Relaxed structures from a DFT study of these cases:
- an O vacancy with added F near the interface of amorphous Al2O3 on amorphous InGaZn4O7
- an O vacancy near the interface of amorphous Al2O3 on amorphous InGaZn4O7

They can include metastable forms and reference structures, such as a clean host or a free molecule. Learned potentials proposed many of the starting structures, and made any amorphous part.

A periodic cell (Al52Ga11In11O155Zn44), relaxed in r2SCAN:
273
Lattice="11 0 0 0 11 0 0 0 25.5228" pbc="T T T"
Zn 3.722 4.344 0.21
Al 10.639 4.583 0.321
O 8.613 7.649 0.284
Zn 0.999 1.52 0.428
Zn 2.258 6.974 0.407
Zn 5.059 8.752 0.44
Ga 6.606 0.474 0.476
O 7.11 9.732 0.543
Zn 10.557 7.823 0.55
O 3.151 8.932 0.75
In 7.479 5.744 0.891
O 5.649 4.726 1.043
O 2.991 1.804 1.102
Zn 8.712 2.189 1.414
O 2.968 5.601 1.471
O 5.968 7.413 1.483
O 10.563 1.567 1.84
O 6.684 1.402 2.043
O 10.841 4.524 2.129
O 0.871 7.575 2.138
In 7.742 8.471 2.155
O 8.045 3.776 2.268
Zn 4.579 6.389 2.345
In 5.972 3.397 2.578
Zn 1.371 5.664 2.62
Zn 2.424 8.912 2.605
O 8.39 6.521 2.698
Zn 10.688 10.871 2.731
Ga 2.943 1.06 2.802
O 9.558 9.321 2.99
O 1.646 10.677 2.984
Zn 0.333 2.842 3.196
O 4.347 0.243 3.621
O 4.795 4.952 3.617
O 3.827 7.924 3.596
Zn 10.605 7.76 3.653
O 6.966 9.658 3.671
Zn 6.335 0.635 3.822
O 2.204 2.517 3.754
In 9.001 4.841 3.77
O 5.712 2.52 4.448
Zn 5.328 8.882 4.435
O 1.927 5.532 4.511
Ga 8.677 10.052 4.634
O 10.303 0.203 4.758
O 10.272 3.402 4.798
In 3.348 3.906 4.815
O 0.987 8.46 4.935
O 9.994 6.374 5.045
Zn 1.102 10.429 5.043
Zn 5.701 5.807 5.069
Zn 2.668 7.358 5.077
O 7.712 0.471 5.379
O 7.592 5.08 5.408
Zn 4.268 0.59 5.548
O 6.382 7.467 5.644
In 0.39 4.891 5.828
O 8.969 8.687 5.835
Zn 9.454 1.582 5.945
Ga 8.161 6.919 5.959
O 5.024 9.831 6.102
O 2.442 0.27 6.15
In 6.488 3.266 6.275
O 4.647 4.599 6.254
O 1.863 3.601 6.67
In 10.798 8.043 6.683
O 3.321 7.752 6.851
Zn 6.596 10.857 6.871
O 5.348 1.483 6.985
Zn 1.547 1.659 7.042
O 8.231 2.464 7.205
Zn 5.369 8.253 7.287
Zn 2.852 9.646 7.365
O 0.61 6.223 7.472
O 10.736 1.501 7.604
O 0.862 9.47 7.649
O 8.783 6.953 7.773
Zn 4.721 5.118 8.111
O 6.296 4.051 8.309
Zn 2.397 6.847 8.252
O 6.714 9.63 8.379
Zn 4.261 1.2 8.546
Ga 2.012 3.851 8.538
Zn 9.75 2.9 8.567
O 5.623 6.794 8.552
Zn 0.076 10.882 8.667
Zn 7.052 2.357 8.845
O 2.589 2.131 8.894
Zn 7.336 5.669 8.883
O 3.873 10.315 8.907
Zn 10.265 5.769 8.963
O 3.116 5.147 9.178
In 8.319 8.57 9.171
O 0.417 4.022 9.404
O 8.825 4.506 9.359
O 9.522 10.181 9.689
O 5.709 1.408 9.927
O 2.436 7.714 9.914
O 8.61 2.072 10.11
Zn 5.688 10.259 10.071
O 1.177 0.008 10.289
O 10.466 7.171 10.274
O 7.54 7.114 10.437
Zn 5.523 7.308 10.408
In 2.852 9.636 10.672
Ga 8.578 0.395 10.843
In 2.17 1.728 10.989
Ga 8.439 3.714 11.121
Ga 1.104 7.285 11.073
Zn 3.464 5.137 11.246
O 4.776 8.874 11.255
O 7.202 10.336 11.308
Ga 5.425 2.492 11.381
O 6.616 3.923 11.355
Zn 0.413 4.424 11.368
Zn 10.796 10.013 11.418
O 3.728 3.213 11.532
Zn 9.001 6.967 11.729
O 3.525 0.342 11.784
O 9.618 4.972 11.846
O 4.943 6.159 11.947
O 1.201 8.842 12.045
O 0.73 2.687 12.146
O 1.699 5.784 12.066
O 9.775 0.436 12.22
O 9.389 8.665 12.639
Zn 6.471 5.326 12.773
O 8.458 2.673 12.897
Zn 4.711 7.859 12.976
Zn 7.715 9.563 13.007
O 5.661 1.622 13.108
Ga 10.19 2.018 13.13
Al 4.141 0.548 13.394
O 7.997 6.24 13.616
Zn 10.994 8.605 13.68
Zn 9.671 5.317 13.797
O 2.993 7.553 13.874
Zn 4.304 3.284 14.027
Al 1.989 6.094 14.013
Ga 7.106 2.435 14.11
Zn 1.583 2.714 14.128
O 6.312 8.293 14.105
O 2.734 4.458 14.219
O 0.203 6.701 14.224
O 3.206 1.683 14.259
O 6.161 4.079 14.324
O 4.214 9.995 14.298
O 0.214 1.283 14.413
O 10.553 3.759 14.352
O 7.191 10.587 14.6
O 1.213 9.648 14.803
Al 2.833 8.956 14.917
Al 7.559 7.315 14.972
Al 5.749 9.738 15.243
Al 0.352 0.017 15.532
O 7.744 1.857 15.762
O 9.01 7.866 15.843
O 9.706 10.447 15.947
Al 8.097 0.155 15.965
O 4.36 5.732 16.005
O 1.815 6.035 15.964
Al 10.751 3.784 16.075
Al 2.956 4.464 16.123
Al 5.867 4.755 16.052
Al 0.179 6.725 16.054
O 1.491 3.264 16.231
O 4.571 3.253 16.168
O 6.909 6.325 16.27
O 5.314 0.145 16.528
O 10.062 5.429 16.538
O 3.163 8.511 16.578
O 6.238 8.831 16.692
O 0.922 0.502 17.042
O 7.328 4.106 16.961
Al 9.729 8.989 16.957
Al 4.814 1.762 17.097
O 0.328 8.213 17.061
O 9.833 2.826 17.154
Al 8.446 5.393 17.446
Al 3.5 6.523 17.408
Al 1.611 1.987 17.49
Al 7.928 2.52 17.511
O 7.703 10.898 17.7
Al 6.427 7.439 17.827
Al 1.913 8.743 17.823
O 3.259 1.481 17.916
O 3.023 4.782 17.889
Al 6.023 10.188 17.95
O 6.144 2.248 18.238
O 5.022 6.547 18.448
O 7.765 6.567 18.616
O 2.421 7.281 18.607
O 9.493 9.382 18.673
O 1.058 2.943 18.872
O 2.124 10.078 18.944
O 8.795 1.828 19.012
Al 10.168 3.045 18.99
O 9.111 4.506 18.955
O 6.064 8.785 19.103
Al 8.891 0.071 19.213
O 4.994 0.007 19.298
Al 3.258 0.371 19.314
Al 2.471 4.223 19.435
Al 5.656 2.992 19.759
O 3.845 3.063 19.932
O 6.444 4.566 20.042
O 1.101 5.373 19.968
Al 10.003 8.383 20.034
Al 8.22 5.501 20.118
Al 5.211 5.835 20.062
O 10.629 0.238 20.309
Al 2.057 6.973 20.316
O 0.727 8.412 20.285
O 9.48 6.797 20.444
O 3.548 5.566 20.539
Al 1.143 10.167 20.542
O 7.692 10.845 20.534
Al 5.091 8.533 20.555
Al 6.009 0.247 20.792
O 10.41 3.104 20.827
O 2.473 0.464 20.952
O 3.373 8.249 20.965
O 5.581 1.888 21.171
O 5.917 7.048 21.194
Al 0.489 4.416 21.265
O 9.275 9.02 21.52
Al 10.559 1.525 21.587
Al 3.842 2.622 21.7
O 5.357 9.865 21.668
O 2.163 3.715 21.803
O 8.457 5.373 21.986
Al 9.075 7.183 22.149
O 1.923 6.558 22.153
Al 8.373 10.412 22.178
O 4.655 4.04 22.446
Al 3.295 5.248 22.434
O 9.138 1.058 22.485
O 0.878 10.101 22.479
Al 3.087 7.964 22.742
Al 2.075 0.477 22.822
O 0.805 1.807 22.834
O 0.119 4.782 22.954
O 6.835 0.141 23.093
O 3.511 1.55 23.112
Al 6.022 6.975 23.084
O 4.264 6.682 23.162
O 7.735 7.537 23.212
O 10.489 7.497 23.193
O 7.305 3.144 23.377
O 3.427 9.654 23.441
Al 5.227 10.172 23.444
Al 1.277 3.473 23.543
Al 10.632 9.267 23.505
Al 7.874 1.516 23.595
Al 8.135 4.719 23.556
Al 0.811 6.385 23.6
Al 5.699 3.801 23.806
O 8.959 9.808 23.843
O 6.503 5.425 24.016
O 2.556 4.689 24.094
O 5.869 8.611 24.138
O 2.002 7.769 24.204
Al 7.767 8.722 24.61
O 2.108 0.354 24.758
Al 2.158 9.523 24.876
Al 3.741 1.398 24.973
O 4.795 2.865 24.974
O 5.014 0.127 25.058
O 8.973 4.719 25.14
O 0.516 3.213 25.159
O 0.346 9.4 25.163
O 8.061 1.397 25.311
O 0.393 6.103 25.363

A periodic cell (Al52FGa11In11O155Zn44, charge -1), relaxed in r2SCAN:
274
Lattice="11 0 0 0 11 0 0 0 25.5228" pbc="T T T"
Zn 0.543 1.335 0.117
O 5.657 3.938 0.242
O 8.547 7.742 0.182
Al 10.629 4.601 0.338
Zn 5.047 8.653 0.383
Ga 6.582 0.509 0.542
Zn 10.53 7.863 0.532
O 6.973 9.735 0.604
Zn 3.748 3.933 0.677
In 7.443 5.722 0.65
O 3.177 8.819 0.764
Zn 8.681 2.226 1.321
O 2.961 5.522 1.443
O 5.91 7.192 1.377
O 3.845 1.915 1.617
O 10.459 1.519 1.77
O 7.927 3.867 1.918
O 10.828 4.478 2.131
In 7.708 8.375 2.11
O 6.85 1.342 2.171
O 0.708 7.625 2.232
Zn 4.425 6.491 2.386
Zn 1.305 5.776 2.525
O 8.378 6.45 2.528
Zn 2.32 8.828 2.538
Zn 10.712 10.854 2.716
In 6.044 3.249 2.752
O 9.498 9.359 2.945
Ga 3.048 0.972 3.011
O 1.663 10.648 3
Zn 0.32 2.778 3.143
O 4.798 4.848 3.33
In 8.957 4.759 3.589
O 3.717 7.854 3.615
Zn 6.27 0.381 3.742
O 6.92 9.463 3.679
O 4.368 10.848 3.657
O 2.111 2.41 3.785
Zn 10.492 7.785 3.77
O 1.895 5.485 4.429
Zn 5.149 8.933 4.378
O 5.023 2.336 4.527
O 7.164 4.098 4.507
Ga 8.66 10.072 4.56
O 10.296 0.23 4.736
O 10.24 3.377 4.739
In 3.365 3.852 4.706
Zn 5.906 5.644 4.843
O 9.793 6.273 4.996
O 0.938 8.43 5.025
Zn 1.104 10.407 5.05
Zn 2.587 7.275 5.12
O 7.602 0.449 5.27
Zn 4.352 0.642 5.554
O 6.523 7.277 5.574
O 9.088 8.754 5.748
In 0.34 4.905 5.762
Zn 9.471 1.648 5.872
O 2.506 0.301 6.075
O 4.684 4.685 6.096
Ga 8.299 7.06 6.098
O 5.007 9.731 6.149
In 6.392 3.136 6.235
O 1.852 3.628 6.638
F 7.919 5.317 6.772
O 3.351 7.686 6.845
Zn 1.558 1.687 6.908
In 10.86 8.181 6.865
Zn 6.632 10.739 6.853
O 5.452 1.365 7.088
O 8.211 2.394 7.17
Zn 5.432 8.074 7.178
Zn 3.026 9.652 7.292
O 0.636 6.223 7.417
O 10.773 1.558 7.567
O 1.034 9.595 7.68
O 9.123 7.327 7.862
Zn 4.665 5.089 7.97
O 6.115 3.858 8.306
Zn 2.399 6.83 8.256
O 6.745 9.553 8.364
Zn 9.71 2.932 8.502
Ga 1.967 3.849 8.508
O 5.658 6.697 8.536
Zn 4.254 1.225 8.589
Zn 0.173 10.987 8.678
Zn 7.024 2.222 8.784
Zn 7.234 5.483 8.785
O 2.592 2.153 8.914
Zn 10.231 5.839 8.934
O 3.904 10.331 8.92
O 3.117 5.122 9.147
O 8.803 4.534 9.336
In 8.331 8.639 9.349
O 0.384 4.051 9.387
O 9.626 10.234 9.686
O 2.461 7.702 9.921
O 5.726 1.341 9.984
Zn 5.704 10.229 10.028
O 8.607 2.078 10.08
O 1.212 0.039 10.337
O 10.518 7.123 10.358
Zn 5.569 7.277 10.386
O 7.559 7.069 10.459
In 2.876 9.641 10.653
Ga 8.633 0.409 10.82
In 2.206 1.75 11.02
Ga 8.443 3.715 11.087
Ga 1.158 7.275 11.113
Zn 3.495 5.135 11.192
O 4.807 8.855 11.232
O 7.323 10.208 11.194
O 6.627 3.924 11.348
Zn 0.424 4.436 11.339
Ga 5.457 2.483 11.385
Zn 10.842 10.03 11.44
O 3.766 3.218 11.582
Zn 9.021 6.941 11.748
O 3.54 0.329 11.806
O 9.627 4.933 11.856
O 4.956 6.154 11.943
O 1.743 5.761 12.082
O 1.245 8.848 12.065
O 9.775 0.432 12.242
O 0.74 2.704 12.165
O 9.424 8.653 12.661
Zn 6.491 5.328 12.759
O 8.46 2.659 12.879
Zn 4.738 7.862 12.957
Zn 7.76 9.582 12.997
O 5.678 1.61 13.117
Ga 10.195 2.024 13.141
Al 4.153 0.542 13.411
O 8.015 6.234 13.62
Zn 0.034 8.587 13.689
Zn 9.679 5.287 13.8
O 3.027 7.534 13.886
Zn 4.306 3.293 13.988
Al 2.021 6.072 14.026
Ga 7.119 2.442 14.105
Zn 1.586 2.693 14.149
O 6.349 8.328 14.088
O 2.718 4.428 14.247
O 0.235 6.672 14.238
O 3.217 1.677 14.271
O 6.173 4.083 14.316
O 4.236 9.99 14.326
O 0.225 1.258 14.412
O 10.517 3.728 14.406
O 7.217 10.637 14.58
O 1.247 9.632 14.835
Al 2.867 8.93 14.938
Al 7.569 7.318 14.966
Al 5.795 9.761 15.238
Al 0.367 0.002 15.545
O 7.79 1.895 15.755
O 9.033 7.827 15.848
O 9.709 10.427 15.939
Al 8.124 0.188 15.959
Al 5.885 4.777 16.039
O 4.339 5.693 16.006
O 1.836 6.021 16.006
O 4.579 3.246 16.136
Al 10.753 3.771 16.122
Al 2.975 4.415 16.146
Al 0.197 6.715 16.065
O 6.804 6.378 16.221
O 1.487 3.25 16.262
O 5.322 0.167 16.54
O 10.106 5.423 16.596
O 3.18 8.436 16.591
O 6.36 8.907 16.69
O 7.386 4.155 16.963
Al 9.722 8.975 16.961
O 0.895 0.522 17.06
Al 4.819 1.785 17.089
O 0.326 8.209 17.061
O 9.836 2.859 17.246
Al 3.47 6.492 17.386
Al 1.602 1.987 17.531
Al 7.938 2.531 17.523
Al 8.529 5.377 17.528
O 7.726 0.03 17.709
Al 6.391 7.462 17.784
Al 1.914 8.677 17.83
O 3.272 1.531 17.936
O 3.059 4.716 17.932
Al 6.068 10.258 17.973
O 6.14 2.339 18.197
O 4.984 6.575 18.428
O 7.75 6.6 18.559
O 2.377 7.196 18.605
O 9.46 9.442 18.658
O 1.071 2.925 18.924
O 2.206 10.053 18.852
O 8.755 1.909 19.099
Al 10.173 3.072 19.106
O 9.143 4.577 19.084
O 5.968 8.827 19.066
Al 8.919 0.148 19.241
O 5.075 0.139 19.33
Al 3.315 0.361 19.276
Al 2.48 4.175 19.482
Al 5.698 3.088 19.716
O 6.41 4.686 20.03
O 3.897 3.083 20.105
O 1.101 5.278 20.055
Al 8.15 5.627 20.137
Al 5.153 5.93 20.066
O 0.702 8.425 20.133
Al 9.976 8.511 20.055
O 10.653 0.263 20.271
Al 1.981 6.958 20.311
O 9.318 6.993 20.448
Al 1.157 10.153 20.435
Al 5.009 8.642 20.548
O 7.73 10.808 20.548
O 3.534 5.568 20.627
O 2.428 0.419 20.823
Al 6.085 0.342 20.887
O 10.503 3.024 20.94
O 3.279 8.331 20.943
O 5.863 2.068 21.151
O 5.813 7.157 21.178
Al 0.536 4.359 21.425
O 9.478 9.19 21.627
Al 10.716 1.435 21.692
O 5.257 9.974 21.651
Al 4.215 2.626 21.859
O 8.3 5.566 21.994
O 2.153 3.758 22.052
O 1.773 6.662 22.102
Al 8.976 7.313 22.168
Al 8.375 10.478 22.228
O 0.905 10.067 22.383
O 9.193 1.133 22.524
Al 3.247 5.334 22.501
Al 2.307 0.313 22.629
Al 2.92 8.076 22.711
O 3.919 1.152 22.814
O 4.668 4.084 22.809
O 10.709 4.846 22.921
O 6.792 0.32 22.956
O 1.035 1.627 22.966
O 7.592 7.963 22.995
Al 5.936 7.23 23.075
O 4.159 6.838 23.156
Al 8.879 4.603 23.318
O 10.373 7.503 23.262
O 7.492 3.382 23.387
Al 10.577 9.303 23.415
Al 5.039 10.525 23.386
Al 7.839 1.665 23.533
O 3.233 9.813 23.465
Al 0.719 6.359 23.617
Al 1.669 3.324 23.82
O 8.932 9.952 23.898
Al 5.969 4.226 24.023
O 2.191 5.137 24.035
O 5.727 8.868 24.098
O 6.498 5.886 24.159
O 1.902 7.843 24.202
Al 7.685 8.877 24.581
O 3.052 2.793 24.788
Al 2.083 9.494 25.018
O 5.018 0.382 25.081
O 0.383 3.191 25.105
O 9.043 4.769 25.077
O 0.263 9.498 25.118
O 7.955 1.424 25.251
O 2.134 0.295 25.37
O 0.335 6.149 25.43
Al 3.573 1.305 25.493
Zn 2.514 6.546 25.47

A periodic cell (Al52FGa11In11O155Zn44, net moment 1 μB), relaxed in r2SCAN:
274
Lattice="11 0 0 0 11 0 0 0 25.5228" pbc="T T T"
Al 3.624 1.346 0.04
Zn 3.569 4.394 0.049
Zn 0.548 1.317 0.164
O 5.522 3.898 0.175
O 8.569 7.746 0.162
Al 10.684 4.578 0.345
Zn 2.243 6.961 0.385
Zn 10.517 7.899 0.443
Zn 5.087 8.623 0.374
Ga 6.645 0.485 0.504
O 7.009 9.717 0.577
In 7.551 5.792 0.669
O 3.208 8.838 0.795
Zn 8.621 2.275 1.424
O 2.998 5.596 1.447
O 5.995 7.196 1.421
O 3.967 1.857 1.699
O 10.432 1.524 1.797
O 6.866 1.341 2.112
O 7.763 3.937 2.062
O 10.872 4.469 2.128
O 0.893 7.593 2.105
In 7.762 8.427 2.11
In 5.707 3.183 2.286
Zn 4.472 6.499 2.395
O 8.615 6.535 2.521
Zn 1.369 5.681 2.602
Zn 2.399 8.88 2.644
Zn 10.727 10.874 2.767
Ga 3.066 0.954 3.049
O 9.573 9.32 2.954
O 1.692 10.67 3.035
Zn 0.343 2.752 3.131
O 4.872 4.862 3.347
In 8.954 4.79 3.628
Zn 10.552 7.687 3.564
O 6.989 9.568 3.647
O 3.829 7.894 3.651
Zn 6.322 0.595 3.836
O 2.174 2.426 3.802
O 4.404 10.962 3.828
O 5.5 2.483 4.386
Zn 5.324 8.914 4.443
O 1.964 5.478 4.471
O 10.194 3.304 4.628
Ga 8.688 10.005 4.597
In 3.413 3.844 4.709
O 10.318 0.154 4.768
Zn 5.766 5.748 4.839
O 1 8.404 4.874
O 9.962 6.339 4.978
Zn 2.653 7.299 5.128
Zn 1.085 10.363 5.132
O 7.72 0.462 5.292
O 7.572 4.993 5.269
O 6.389 7.376 5.602
Zn 4.312 0.511 5.693
In 0.358 4.813 5.764
O 8.95 8.656 5.83
Zn 9.46 1.615 5.874
Ga 8.179 6.84 5.915
O 4.685 4.653 6.107
O 2.459 0.243 6.194
In 6.467 3.221 6.172
O 5.209 9.811 6.171
O 1.896 3.586 6.639
In 10.797 7.991 6.606
O 3.394 7.809 6.864
Zn 6.738 10.937 6.927
O 5.341 1.483 7.034
Zn 1.525 1.674 7.006
F 9.853 4.372 7.115
O 8.07 2.233 7.196
Zn 5.431 8.252 7.274
O 0.728 6.276 7.383
O 0.797 9.505 7.545
Zn 2.776 9.633 7.459
O 10.703 1.495 7.554
O 8.747 6.899 7.749
Zn 4.723 5.136 7.971
O 6.318 4.076 8.212
Zn 2.42 6.837 8.226
O 6.75 9.607 8.397
Zn 9.674 2.9 8.504
Ga 1.997 3.863 8.507
O 5.653 6.784 8.518
Zn 4.218 1.199 8.582
Zn 0.041 10.894 8.635
Zn 10.275 5.696 8.829
O 2.551 2.131 8.894
Zn 6.993 2.37 8.855
Zn 7.335 5.65 8.884
O 3.876 10.301 8.933
O 3.17 5.132 9.114
In 8.383 8.514 9.142
O 0.44 4.06 9.433
O 8.761 4.506 9.456
O 9.514 10.165 9.682
O 5.672 1.412 9.944
O 2.425 7.721 9.883
O 8.576 2.059 10.095
Zn 5.7 10.242 10.073
O 10.441 7.124 10.195
O 1.165 10.985 10.257
O 7.529 7.106 10.42
Zn 5.52 7.294 10.394
In 2.844 9.621 10.706
Ga 8.567 0.389 10.827
In 2.131 1.721 10.98
Ga 1.074 7.261 11.014
Ga 8.418 3.689 11.153
Zn 3.46 5.127 11.211
O 4.78 8.86 11.249
O 7.182 10.361 11.33
Ga 5.388 2.482 11.408
O 6.586 3.901 11.372
Zn 0.404 4.421 11.371
Zn 10.785 9.993 11.398
O 3.691 3.204 11.52
Zn 9.007 6.926 11.704
O 3.477 0.331 11.817
O 9.614 4.953 11.884
O 4.942 6.156 11.929
O 1.704 5.788 12.042
O 1.181 8.806 12.017
O 9.771 0.417 12.203
O 0.708 2.678 12.162
O 9.398 8.639 12.616
Zn 6.463 5.318 12.778
O 8.448 2.641 12.891
Zn 4.736 7.852 12.982
Zn 7.741 9.572 13.01
O 5.626 1.625 13.135
Ga 10.18 1.99 13.136
Al 4.108 0.541 13.423
O 7.99 6.239 13.617
Zn 0.008 8.583 13.671
Zn 9.657 5.297 13.824
O 3.009 7.539 13.868
Al 1.998 6.081 14.006
Ga 7.1 2.428 14.117
Zn 1.563 2.705 14.14
Zn 4.3 3.272 14.059
O 6.336 8.33 14.098
O 2.717 4.439 14.22
O 0.215 6.68 14.226
O 3.181 1.673 14.296
O 6.175 4.079 14.332
O 4.222 9.99 14.331
O 0.206 1.252 14.415
O 10.518 3.732 14.399
O 7.214 10.639 14.593
O 1.233 9.623 14.816
Al 2.854 8.923 14.938
Al 7.563 7.32 14.973
Al 5.786 9.77 15.248
Al 0.37 10.998 15.547
O 7.793 1.893 15.761
O 9.039 7.832 15.838
O 9.715 10.425 15.95
Al 8.129 0.185 15.967
O 4.341 5.701 16.004
O 1.819 6.015 15.982
O 4.582 3.253 16.149
Al 10.753 3.775 16.116
Al 2.953 4.445 16.139
Al 5.889 4.781 16.055
Al 0.187 6.718 16.053
O 6.815 6.378 16.235
O 1.488 3.259 16.256
O 5.324 0.167 16.545
O 10.1 5.424 16.587
O 3.181 8.424 16.586
O 6.362 8.905 16.694
O 7.391 4.157 16.976
Al 9.729 8.97 16.966
O 0.914 0.526 17.054
Al 4.829 1.789 17.097
O 0.331 8.199 17.066
O 9.845 2.861 17.245
Al 3.505 6.496 17.405
Al 1.612 1.996 17.525
Al 7.953 2.533 17.524
Al 8.536 5.378 17.535
O 7.735 0.021 17.717
Al 6.415 7.464 17.795
Al 1.922 8.661 17.831
O 3.281 1.538 17.937
O 3.06 4.731 17.927
Al 6.076 10.252 17.973
O 6.158 2.336 18.197
O 5.018 6.558 18.434
O 7.777 6.608 18.571
O 2.417 7.202 18.625
O 9.476 9.433 18.667
O 2.219 10.041 18.845
O 1.087 2.936 18.922
O 8.773 1.906 19.101
Al 10.19 3.075 19.105
O 9.165 4.579 19.088
O 5.978 8.825 19.075
Al 8.935 0.143 19.238
O 5.087 0.138 19.324
Al 3.327 0.352 19.255
Al 2.502 4.182 19.481
Al 5.736 3.094 19.715
O 3.936 3.1 20.102
O 6.45 4.688 20.05
O 1.13 5.294 20.07
Al 5.188 5.928 20.077
O 0.727 8.412 20.147
Al 10 8.502 20.061
Al 8.181 5.624 20.152
O 10.674 0.256 20.262
Al 2.021 6.961 20.335
Al 1.18 10.146 20.425
O 9.344 6.988 20.467
O 3.566 5.576 20.636
Al 5.037 8.641 20.568
O 7.753 10.801 20.554
O 2.445 0.426 20.797
Al 6.103 0.342 20.862
O 10.525 3.033 20.945
O 3.308 8.334 20.98
O 5.904 2.067 21.145
O 5.855 7.155 21.185
Al 0.564 4.365 21.428
O 9.52 9.185 21.643
Al 10.741 1.431 21.671
O 5.294 9.982 21.66
Al 4.256 2.627 21.846
O 2.181 3.76 22.048
O 8.367 5.545 22.025
O 1.831 6.64 22.145
Al 9.031 7.294 22.191
Al 8.404 10.48 22.226
O 0.95 10.066 22.365
O 9.231 1.126 22.522
Al 3.283 5.332 22.51
Al 2.349 0.315 22.59
O 3.96 1.146 22.777
O 4.711 4.079 22.814
Al 2.974 8.066 22.755
O 1.063 1.612 22.944
O 6.835 0.317 22.993
O 10.782 4.818 22.968
O 7.632 7.938 23.001
Al 5.975 7.214 23.081
O 4.212 6.823 23.16
Al 8.95 4.58 23.344
O 10.437 7.493 23.279
O 7.548 3.374 23.398
Al 10.616 9.308 23.38
Al 5.07 10.557 23.387
O 3.258 9.84 23.492
Al 7.896 1.656 23.551
Al 0.819 6.356 23.665
Al 1.648 3.264 23.778
O 8.966 9.946 23.896
Al 6.036 4.214 24.001
O 2.279 5.089 24.094
O 5.753 8.862 24.092
O 6.538 5.876 24.204
O 1.943 7.86 24.238
Al 7.704 8.882 24.555
O 3.027 2.738 24.762
Al 2.124 9.563 25.021
O 5.048 0.404 25.082
O 0.395 3.159 25.103
O 9.073 4.728 25.126
O 0.299 9.537 25.096
O 8.017 1.463 25.274
O 0.343 6.148 25.433
O 2.18 0.317 25.501
